Relaxed surfaces of PdSn2 (I4/mcm)

Miller indices refer to the conventional cell with roughly a = 6.5 Å, c = 5.7 Å. A slab's termination, or an adsorbate's site, needn't be the most stable one. Unless it was free, the lattice is the bulk crystal's, which may come from another functional.

A (110) slab (6 Pd and 12 Sn atoms), relaxed in r2SCAN with the first 6 atoms held:
18
Lattice="5.4946 0 0 -2.4231 4.9314 0 0 0 26.7579" pbc="T T F"
Sn -0.444 3.699 11.804
Pd 0.768 1.233 12.622
Pd 2.304 3.699 12.622
Sn 3.515 1.233 13.44
Sn 0.841 2.898 14.954
Sn -1.729 4.499 14.954
Sn 3.515 1.233 7.255
Pd 0.768 1.233 8.234
Pd 2.304 3.699 8.234
Sn -0.444 3.699 8.699
Sn 4.764 0.455 10.365
Sn 2.267 2.011 10.365
Sn 3.515 1.233 16.648
Pd 0.768 1.233 17.166
Pd 2.304 3.699 17.166
Sn -0.444 3.699 18.364
Sn 4.885 0.379 19.578
Sn 2.145 2.086 19.578

A (110) slab (12 Pd and 24 Sn atoms), relaxed in r2SCAN:
36
Lattice="5.4946 0 0 -0.6483 9.8628 0 0 0 28.2717" pbc="T T F"
Sn 1.367 7.722 7.32
Sn 4.369 9.528 7.32
Sn 4.366 6.164 8.45
Sn 2.015 1.228 8.464
Pd 4.69 1.243 9.676
Pd 3.184 3.688 9.733
Pd 1.694 6.152 9.67
Pd 0.124 8.633 9.736
Sn 0.437 3.701 10.019
Sn 2.873 8.627 10.161
Sn 0.732 0.475 11.869
Sn 3.219 2.018 11.878
Sn 3.156 5.374 11.866
Sn 0.16 6.915 11.854
Sn 0.446 3.684 13.108
Sn 2.863 8.643 13.218
Pd 4.741 1.241 14.139
Pd 3.177 3.69 14.133
Pd 1.642 6.156 14.118
Pd 0.133 8.639 14.154
Sn 4.406 6.151 15.054
Sn 1.977 1.248 15.164
Sn 4.699 2.913 16.394
Sn 1.691 4.456 16.403
Sn 1.615 7.879 16.417
Sn 4.114 9.42 16.405
Sn 4.397 6.167 18.111
Sn 1.987 1.23 18.253
Pd 4.733 1.243 18.539
Pd 1.651 6.161 18.536
Pd 3.228 3.688 18.596
Pd 0.08 8.642 18.602
Sn 0.408 3.703 19.808
Sn 2.903 8.63 19.822
Sn 2.901 5.266 20.951
Sn 0.408 7.072 20.952

A (211) slab (10 Pd and 20 Sn atoms), relaxed in r2SCAN:
30
Lattice="5.4946 0 0 -0.8874 8.7447 0 0 0 26.1156" pbc="T T F"
Sn 0.469 1.142 7.32
Sn 3.455 3.076 7.618
Pd 2.438 5.691 7.561
Sn -0.337 5.914 7.634
Sn 2.338 8.371 8.097
Pd 0.817 3.587 8.68
Pd 4.699 1.469 9.875
Sn -0.455 7.682 10.118
Sn 2.222 5.495 10.159
Sn 1.991 1.788 10.377
Sn 4.738 4.144 10.818
Pd 2.279 8.084 11.108
Pd 0.768 6.042 12.501
Sn 4.663 1.247 12.656
Sn 1.948 3.413 12.973
Sn 3.547 6.537 13.143
Sn 0.831 8.703 13.46
Pd 4.727 3.908 13.614
Pd 3.216 1.866 15.008
Sn 0.756 5.806 15.298
Sn 3.504 8.162 15.739
Sn 0.455 2.268 15.998
Sn 3.272 4.455 15.957
Pd 0.795 8.481 16.24
Pd 4.678 6.363 17.435
Sn 3.156 1.579 18.018
Sn 0.337 4.036 18.482
Sn 2.04 6.874 18.497
Pd 3.057 4.258 18.555
Sn 0.419 0.063 18.796

A (112) slab (10 Pd and 20 Sn atoms), relaxed in r2SCAN:
30
Lattice="5.4946 0 0 0 9.3278 0 0 0 25.7435" pbc="T T F"
Sn 1.106 2.332 7.073
Sn 5.06 5.377 7.92
Sn 5.06 8.615 7.92
Pd 2.284 0.113 8.189
Pd 2.284 4.551 8.189
Sn 3.925 2.332 8.575
Sn 2.419 6.996 9.394
Sn 1.065 0.855 10.428
Sn 1.065 3.809 10.428
Pd 3.869 4.674 10.514
Pd 3.869 9.317 10.514
Sn 5.362 6.996 11.05
Sn 3.904 2.332 12.036
Pd 5.375 4.689 12.872
Sn 2.628 5.52 12.872
Sn 2.628 8.472 12.872
Pd 5.375 9.302 12.872
Sn 1.351 2.332 13.708
Sn 5.388 6.996 14.693
Pd 1.387 4.674 15.23
Pd 1.387 9.317 15.23
Sn 4.19 0.855 15.315
Sn 4.19 3.809 15.315
Sn 2.837 6.996 16.349
Sn 1.331 2.332 17.168
Pd 2.972 0.113 17.555
Pd 2.972 4.551 17.555
Sn 0.195 5.377 17.823
Sn 0.195 8.615 17.823
Sn 4.149 2.332 18.671

A (101) slab (8 Pd and 16 Sn atoms), relaxed in r2SCAN:
24
Lattice="5.4946 0 0 -1.5357 5.2756 0 0 0 30.3034" pbc="T T F"
Sn 0.33 2.172 7.267
Sn 1.882 5.155 7.69
Pd -0.871 4.72 7.798
Sn 3.399 2.668 9.176
Pd 0.781 3.506 9.818
Sn 0.858 0.689 10.147
Sn 2.247 5.223 11.458
Pd 2.338 2.376 11.928
Sn -0.449 3.108 12.282
Sn 1.107 0.498 13.691
Pd 3.853 1.236 14.068
Sn 2.364 3.679 14.45
Sn -0.18 2.929 15.854
Pd 5.361 0.096 16.235
Sn 2.613 0.834 16.613
Sn 2.633 3.499 18.021
Pd -0.154 4.231 18.376
Sn -0.063 1.384 18.846
Sn 2.862 0.643 20.156
Pd 1.403 3.102 20.485
Sn 4.279 3.939 21.128
Pd 3.055 1.887 22.506
Sn 0.302 1.453 22.614
Sn 1.854 4.435 23.037
